Relaxed surfaces of Cu3POSe3 (Cm)

Miller indices refer to the conventional cell with roughly a = 8.2 Å, b = 7.5 Å, c = 6.4 Å, beta = 128.8°. A slab's termination, or an adsorbate's site, needn't be the most stable one. Unless it was free, the lattice is the bulk crystal's, which may come from another functional.

A (001) slab (9 Cu, 3 O, 3 P and 9 Se atoms), relaxed in r2SCAN with the first 10 atoms held:
24
Lattice="5.5978 0 0 -0.547 5.571 0 0 0 29.0337" pbc="T T F"
Cu 1.845 0.56 12.035
Cu 4.674 3.681 12.035
Se 0.572 2.199 13.272
Se 2.918 4.787 13.272
Cu 5.417 0.164 14.177
P 1.901 3.351 14.683
O 2.797 2.539 15.604
Se 0.483 4.637 15.863
Cu 2.052 0.983 16.999
Cu 4.273 3.433 16.999
Cu 4.756 3.26 8.21
Se 0.724 1.645 8.266
Se 3.189 4.885 8.338
Cu 2.433 2.876 9.281
P 5.093 0.452 9.767
O -0.179 5.2 10.728
Se 3.661 1.768 10.963
Se 2.97 5.039 18.141
Se 0.372 2.155 18.217
Cu 2.487 2.911 19.123
P 4.933 0.603 19.521
O -0.226 5.278 20.255
Cu 4.629 3.585 20.573
Se 3.525 1.685 20.915

A (010) slab (9 Cu, 3 O, 3 P and 9 Se atoms), relaxed in r2SCAN with the first 10 atoms held:
24
Lattice="6.3856 0 0 -1.1691 6.4485 0 0 0 25.153" pbc="T T F"
Se 3.987 6.425 10.563
Se 1.379 3.2 10.83
Cu 5.48 2.344 10.923
Cu 6.368 0.036 12.576
Se 2.322 0.246 12.576
P 2.609 2.477 12.576
O 4.086 2.838 12.576
Cu 5.48 2.344 14.23
Se 1.379 3.2 14.323
Se 3.987 6.425 14.59
Se 3.957 6.333 7.025
Cu 1.993 6.009 8.119
Se 5.138 3.394 8.693
P 5.185 5.646 8.723
O 0.238 6.177 8.781
Cu 2.962 3.703 9.274
Cu 1.842 5.518 10.637
Cu 1.842 5.518 14.516
Cu 2.962 3.703 15.879
P 5.185 5.646 16.43
O 0.238 6.177 16.372
Se 5.138 3.394 16.46
Cu 1.993 6.009 17.034
Se 3.957 6.333 18.128

A (001) slab (15 Cu, 5 O, 5 P and 15 Se atoms), relaxed in r2SCAN with the first 16 atoms held:
40
Lattice="5.5978 0 0 -0.547 5.571 0 0 0 38.9629" pbc="T T F"
P 1.901 3.351 14.683
O 2.797 2.539 15.604
Se 0.483 4.637 15.863
Cu 2.052 0.983 16.999
Cu 4.273 3.433 16.999
Se 0.296 2.09 18.237
Se 3 5.073 18.237
Cu 2.247 3.038 19.141
P 4.877 0.654 19.648
O -0.372 5.413 20.569
Se 3.458 1.94 20.828
Cu 1.65 0.736 21.964
Cu 4.48 3.857 21.964
Se 0.378 2.375 23.202
Se 2.724 4.963 23.202
Cu 5.222 0.34 24.106
Cu 4.729 3.287 8.218
Se 0.697 1.671 8.28
Se 3.162 4.911 8.347
Cu 2.41 2.901 9.288
P 5.07 0.471 9.779
O -0.201 5.214 10.731
Se 3.635 1.791 10.973
Cu 1.826 0.575 12.087
Cu 4.646 3.701 12.087
Se 0.538 2.194 13.266
Se 2.923 4.83 13.281
Cu 5.497 0.101 14.099
P 1.715 3.52 24.643
O 2.611 2.697 25.568
Se 0.246 4.84 25.798
Cu 1.857 1.17 26.915
Cu 4.128 3.586 27.001
Se 2.772 5.209 28.075
Se 0.196 2.314 28.185
Cu 2.312 3.087 29.073
P 4.734 0.76 29.47
O -0.427 5.433 30.201
Cu 4.437 3.738 30.52
Se 3.329 1.841 30.866
